Relaxed structures: Cmc21 Al4CO4(110) on Fddd Ag2SO4(001)

2 cells of Al4CO4(110) on 3 of Ag2SO4(001), with [1-10] along [310]; the film is strained by −1.8% and −3.7% in the plane and +2.3% along its normal. The learned potential PET-MAD placed the film on the substrate, for up to three pairs of terminations. DFT then relaxed up to 6 Å on each side of the interface, with the rest of the substrate held and the rest of the film rigid, and the same atoms of each slab alone.

The interface (36 Ag, 64 Al, 16 C, 136 O and 18 S atoms), relaxed in r2SCAN+rVV10:
270
Lattice="-8.6615 -5.0776 0 8.6615 -5.0776 0 0 0 51.84" pbc="T T F"
O 2.289 -8.506 6.582
O -5.182 -6.733 6.584
O 0.593 -6.733 6.584
O -0.598 -3.429 6.582
O 5.176 -3.429 6.582
O -2.294 -1.655 6.584
S -4.33 -7.616 7.413
S 1.445 -7.616 7.413
S -1.443 -2.538 7.413
Ag -7.146 -5.847 7.506
Ag -1.372 -5.847 7.506
Ag 4.402 -5.847 7.506
Ag -4.394 -4.269 7.512
Ag 1.38 -4.269 7.512
Ag 7.154 -4.269 7.512
O 0.577 -8.482 8.287
O -3.454 -6.748 8.275
O 2.321 -6.748 8.275
O -2.311 -3.404 8.287
O 3.464 -3.404 8.287
O -0.567 -1.671 8.275
O -6.628 -5.943 9.874
O -0.854 -5.943 9.874
O 4.92 -5.943 9.874
O -4.922 -4.21 9.875
O 0.853 -4.21 9.875
O 6.627 -4.21 9.875
Ag 0.043 -8.341 10.658
Ag -2.936 -6.881 10.651
Ag 2.838 -6.881 10.651
S -5.774 -5.077 10.727
S 0 -5.077 10.727
S 5.774 -5.077 10.727
Ag -2.844 -3.263 10.658
Ag 2.93 -3.263 10.658
Ag -0.049 -1.803 10.651
O -4.93 -5.945 11.588
O 0.844 -5.945 11.588
O 6.618 -5.945 11.588
O -6.618 -4.21 11.588
O -0.844 -4.21 11.588
O 4.93 -4.21 11.588
O -0.599 -8.484 13.025
O -2.288 -6.749 13.025
O 3.487 -6.749 13.025
O -3.487 -3.407 13.025
O 2.288 -3.407 13.025
O 0.6 -1.671 13.025
S -1.444 -7.616 13.883
Ag -4.331 -5.776 13.883
Ag 1.444 -5.776 13.883
Ag 7.218 -5.776 13.883
Ag -7.218 -4.38 13.883
Ag -1.444 -4.38 13.883
Ag 4.331 -4.38 13.883
S -4.331 -2.539 13.883
S 1.444 -2.539 13.883
O -2.288 -8.484 14.742
O -0.599 -6.749 14.742
O 5.175 -6.749 14.742
O -5.175 -3.407 14.742
O 0.6 -3.407 14.742
O 2.288 -1.671 14.742
O 0.844 -9.287 16.179
O -3.731 -5.945 16.179
O 2.043 -5.945 16.179
O -2.043 -4.21 16.179
O 3.731 -4.21 16.179
O -0.844 -0.868 16.179
Ag -2.887 -8.314 17.038
Ag 2.887 -8.314 17.038
Ag 0 -6.918 17.038
S -2.887 -5.078 17.038
S 2.887 -5.078 17.038
Ag 0 -3.237 17.038
Ag -2.887 -1.841 17.038
Ag 2.887 -1.841 17.038
S 0 0 17.038
O -0.844 -9.287 17.896
O -2.043 -5.945 17.896
O 3.731 -5.945 17.896
O -3.731 -4.21 17.896
O 2.043 -4.21 17.896
O 0.844 -0.868 17.896
O -5.211 -6.554 19.279
O -0.71 -3.507 19.28
O 2.301 -8.602 19.396
O -3.282 -8.07 19.39
O 0.595 -6.883 19.364
O -2.345 -1.714 19.382
S -4.363 -7.405 20.144
Ag 1.358 -4.51 20.121
Ag -1.47 -5.868 20.16
Ag 4.321 -5.806 20.242
Ag 7.243 -4.418 20.198
S -1.465 -2.608 20.194
S 1.469 -7.695 20.264
Ag -4.372 -4.109 20.279
Ag -7.262 -5.834 20.428
O 3.459 -3.368 20.791
O -0.581 -1.817 21.045
O 2.331 -6.801 21.058
O -2.328 -3.495 21.061
O 0.649 -8.548 21.159
O -3.772 -6.489 21.18
O -0.544 -6.039 22.327
O 0.884 -4.08 22.395
O 4.822 -5.481 22.528
O 7.07 -4.527 22.527
O -7.039 -5.833 22.986
Ag 3.25 -3.542 22.959
Ag -2.921 -6.632 23.201
S 0.217 -5.111 23.167
S 6.025 -5.21 23.318
Ag -2.964 -3.526 23.314
O -5.312 -4.21 23.537
Ag 0.114 -8.326 23.666
O -2.149 -1.408 23.901
O 1.186 -5.941 23.984
S -6.163 -5.322 24.019
O -0.723 -4.421 24.157
O 5.665 -4.269 24.445
O -5.238 -6.398 24.535
O -1.584 -6.812 24.933
O 2.787 -3.979 25.012
O -6.986 -4.845 25.207
Ag -0.475 -0.944 25.404
Al 2.048 -5.414 25.624
Ag -4.553 -3.278 25.633
Al -2.292 -8.216 25.74
Al -1.013 -5.356 25.776
Al 3.317 -2.61 25.899
O 3.289 -6.461 26.292
O -0.917 -9.063 26.363
O -2.458 -4.726 26.682
C 0.57 -5.123 26.831
O 1.867 -2.12 26.814
C -3.718 -7.649 26.873
O -0.847 -2.466 27.019
O -5.116 -4.94 27.13
Al -6.759 -5.444 27.195
Al -2.357 -3.104 27.425
Al -3.68 -5.84 27.533
Al 0.646 -3.277 27.492
Al 3.533 -6.656 28.038
Al -0.763 -9.222 28.096
Al 0.528 -6.298 28.306
Al 4.861 -3.754 28.326
O 1.988 -7.275 28.655
C -7.827 -5.012 28.695
O 6.317 -4.735 28.67
C -3.531 -2.469 28.716
O -0.727 -7.548 28.771
O 3.608 -5.012 28.762
O -3.498 -5.526 29.308
O 0.756 -3.003 29.287
Al 1.626 -8.676 29.708
Al 5.96 -6.127 29.72
O 0.205 -5.593 29.91
Al -3.885 -3.883 29.923
O 4.527 -3.053 29.922
Al 0.472 -1.336 29.903
Al -0.645 -7.033 30.527
Al 3.678 -4.499 30.527
O -5.548 -3.949 30.514
O -1.208 -1.41 30.505
Al -3.63 -6.675 30.71
Al 0.694 -4.134 30.7
O 0.661 -8.101 31.134
O 4.985 -5.567 31.133
C -2.032 -6.686 31.721
O -3.425 -4.086 31.708
C 2.298 -4.147 31.721
O 0.905 -1.548 31.708
O -5.019 -6.327 31.796
O -0.689 -3.788 31.796
Al -5.133 -4.567 32.134
Al -0.802 -2.028 32.134
Al -1.966 -4.873 32.392
Al 2.364 -2.334 32.392
Al 0.884 -8.275 32.915
Al 5.215 -5.736 32.915
Al -2.142 -7.881 33.164
Al 2.189 -5.342 33.164
O -0.687 -8.872 33.499
O 3.644 -6.333 33.499
O 0.932 -6.605 33.597
C -6.189 -4.06 33.593
O 5.262 -4.066 33.597
C -1.858 -1.521 33.593
O -2.016 -4.576 34.168
O 2.315 -2.037 34.168
Al 3.253 -7.709 34.585
Al 7.584 -5.17 34.585
O -2.487 -7.195 34.772
Al -6.582 -5.444 34.794
O 1.844 -4.657 34.772
Al -2.252 -2.905 34.794
Al 0.974 -6.089 35.373
Al 5.304 -3.55 35.373
O -3.921 -2.954 35.396
O 0.41 -0.415 35.396
Al -2.021 -5.726 35.564
Al 2.31 -3.187 35.564
O 2.278 -7.143 35.999
O 6.609 -4.604 35.999
O -6.133 -5.673 36.569
C -0.409 -5.735 36.582
C 3.921 -3.196 36.582
O -1.802 -3.135 36.569
O -3.396 -5.376 36.658
O 0.935 -2.837 36.658
Al -3.51 -3.615 36.995
Al 0.821 -1.077 36.995
Al -4.674 -6.46 37.254
Al -0.343 -3.921 37.254
Al 2.507 -7.324 37.776
Al 6.838 -4.785 37.776
Al -0.518 -6.929 38.026
Al 3.812 -4.391 38.026
O 0.936 -7.921 38.36
O 5.267 -5.382 38.36
O -1.776 -8.192 38.459
O 2.555 -5.653 38.459
C -4.566 -3.108 38.455
C -0.235 -0.569 38.455
O -4.723 -6.163 39.029
O -0.393 -3.624 39.029
Al 0.544 -9.302 39.461
Al 4.874 -6.763 39.461
O -0.87 -6.244 39.627
O 3.461 -3.705 39.627
Al -4.945 -4.488 39.676
Al -0.614 -1.95 39.676
Al -1.734 -7.679 40.234
Al 2.597 -5.14 40.234
O -6.625 -4.504 40.283
O -2.294 -1.965 40.283
Al -4.745 -7.311 40.423
Al -0.414 -4.772 40.423
O -0.482 -8.793 40.862
O 3.849 -6.254 40.862
C -3.123 -7.307 41.421
C 1.208 -4.768 41.421
O -4.505 -4.721 41.446
O -0.174 -2.182 41.446
O -1.797 -4.407 41.483
O 2.534 -1.868 41.483
Al -6.214 -5.208 41.868
Al -1.883 -2.669 41.868
Al -3.021 -5.525 42.163
Al 1.309 -2.986 42.163
Al -0.223 -8.775 42.669
Al 4.107 -6.236 42.669
Al 1.068 -6.064 42.732
Al 5.398 -3.525 42.732
O -0.197 -7.104 43.111
O 4.133 -4.565 43.111
O 2.534 -6.861 43.322
C -7.307 -4.662 43.343
O 6.865 -4.322 43.322
C -2.976 -2.124 43.343
O -3.096 -5.219 43.856
O 1.235 -2.68 43.856
Al 2.371 -8.402 44.187
Al 6.702 -5.863 44.187
Al -3.516 -3.658 44.354
Al 0.815 -1.119 44.354
O -4.974 -3.497 45.232
O -0.644 -0.958 45.232

The strained slab of Cmc21 Al4CO4(110) alone (64 Al, 16 C and 64 O atoms), relaxed in r2SCAN+rVV10:
144
Lattice="-8.6615 -5.0776 0 8.6615 -5.0776 0 0 0 33.6" pbc="T T F"
O -1.438 -6.514 6.657
O 2.893 -3.975 6.657
Al -2.014 -7.865 7.534
Al 2.316 -5.326 7.534
Al -0.957 -5.264 7.686
Al 3.373 -2.725 7.686
O -0.875 -9.005 8.04
O 3.456 -6.466 8.04
C -3.629 -7.576 8.535
C 0.702 -5.037 8.534
O -2.386 -4.648 8.537
O 1.944 -2.109 8.537
O -5.153 -4.93 8.694
O -0.822 -2.392 8.694
Al -6.66 -5.52 9.144
Al -2.33 -2.981 9.144
Al -3.697 -5.719 9.196
Al 0.633 -3.18 9.195
Al -0.713 -9.219 9.745
Al 3.618 -6.68 9.745
Al 0.602 -6.265 10.011
Al 4.933 -3.726 10.011
O -0.663 -7.519 10.449
O 2.043 -7.231 10.387
O 3.668 -4.981 10.449
O 6.374 -4.692 10.387
C -7.806 -4.973 10.481
C -3.475 -2.434 10.481
O -3.556 -5.493 11.001
O 0.775 -2.954 11.001
Al 1.651 -8.613 11.449
Al 5.982 -6.074 11.449
O 0.212 -5.545 11.592
O 4.543 -3.006 11.592
Al -3.855 -3.843 11.651
Al 0.476 -1.304 11.651
Al -0.633 -6.995 12.215
Al 3.698 -4.456 12.215
O -5.524 -3.901 12.244
O -1.194 -1.362 12.244
Al -3.617 -6.639 12.409
Al 0.714 -4.1 12.409
O 0.679 -8.039 12.854
O 5.009 -5.501 12.854
C -2.011 -6.66 13.436
O -3.404 -4.06 13.423
C 2.32 -4.121 13.436
O 0.927 -1.521 13.423
O -4.998 -6.301 13.511
O -0.667 -3.762 13.511
Al -5.112 -4.541 13.849
Al -0.781 -2.002 13.849
Al -1.945 -4.847 14.107
Al 2.386 -2.308 14.107
Al 0.905 -8.249 14.63
Al 5.236 -5.71 14.63
Al -2.12 -7.855 14.879
Al 2.211 -5.316 14.879
O -0.665 -8.846 15.214
O 3.665 -6.307 15.214
O 0.953 -6.579 15.312
C -6.168 -4.034 15.309
O 5.284 -4.04 15.312
C -1.837 -1.495 15.309
O -1.995 -4.55 15.883
O 2.336 -2.011 15.883
Al 3.274 -7.683 16.3
Al 7.605 -5.144 16.3
O -2.465 -7.169 16.487
Al -6.561 -5.418 16.509
O 1.865 -4.63 16.487
Al -2.23 -2.879 16.509
Al 0.995 -6.063 17.088
Al 5.326 -3.524 17.088
O -3.9 -2.928 17.111
O 0.431 -0.389 17.111
Al -1.999 -5.7 17.279
Al 2.331 -3.161 17.279
O 2.299 -7.117 17.714
O 6.63 -4.578 17.714
C -0.388 -5.708 18.297
O -6.112 -5.647 18.284
C 3.943 -3.17 18.297
O -1.781 -3.109 18.284
O -3.375 -5.35 18.373
O 0.956 -2.811 18.373
Al -3.488 -3.589 18.71
Al 0.842 -1.05 18.71
Al -4.653 -6.434 18.969
Al -0.322 -3.895 18.969
Al 2.528 -7.297 19.491
Al 6.859 -4.759 19.491
Al -0.497 -6.903 19.741
Al 3.834 -4.364 19.741
O 0.958 -7.895 20.075
O 5.289 -5.356 20.075
O -1.755 -8.166 20.174
O 2.576 -5.627 20.174
C -4.544 -3.082 20.17
C -0.214 -0.543 20.17
O -4.702 -6.137 20.744
O -0.371 -3.598 20.744
Al 0.565 -9.275 21.176
Al 4.896 -6.737 21.176
O -0.848 -6.218 21.342
O 3.482 -3.679 21.342
Al -4.924 -4.462 21.391
Al -0.593 -1.923 21.391
Al -1.712 -7.653 21.949
Al 2.619 -5.114 21.949
O -6.604 -4.478 21.998
O -2.273 -1.939 21.998
Al -4.723 -7.285 22.138
Al -0.392 -4.746 22.138
O -0.461 -8.767 22.577
O 3.87 -6.228 22.577
C -3.101 -7.281 23.136
C 1.229 -4.742 23.136
O -4.483 -4.694 23.16
O -1.775 -4.38 23.198
O -0.153 -2.156 23.16
O 2.555 -1.842 23.198
Al -6.193 -5.182 23.583
Al -1.862 -2.643 23.583
Al -3 -5.499 23.878
Al 1.331 -2.96 23.878
Al -0.202 -8.749 24.384
Al 4.129 -6.21 24.384
Al 1.089 -6.038 24.447
Al 5.42 -3.499 24.447
O -0.176 -7.078 24.826
O 4.155 -4.539 24.826
O 2.556 -6.835 25.037
O 6.886 -4.296 25.037
C -7.286 -4.636 25.058
C -2.955 -2.098 25.058
O -3.074 -5.192 25.571
O 1.256 -2.654 25.571
Al 2.392 -8.376 25.902
Al 6.723 -5.837 25.902
Al -3.494 -3.632 26.07
Al 0.837 -1.093 26.07
O -4.953 -3.471 26.947
O -0.622 -0.932 26.947
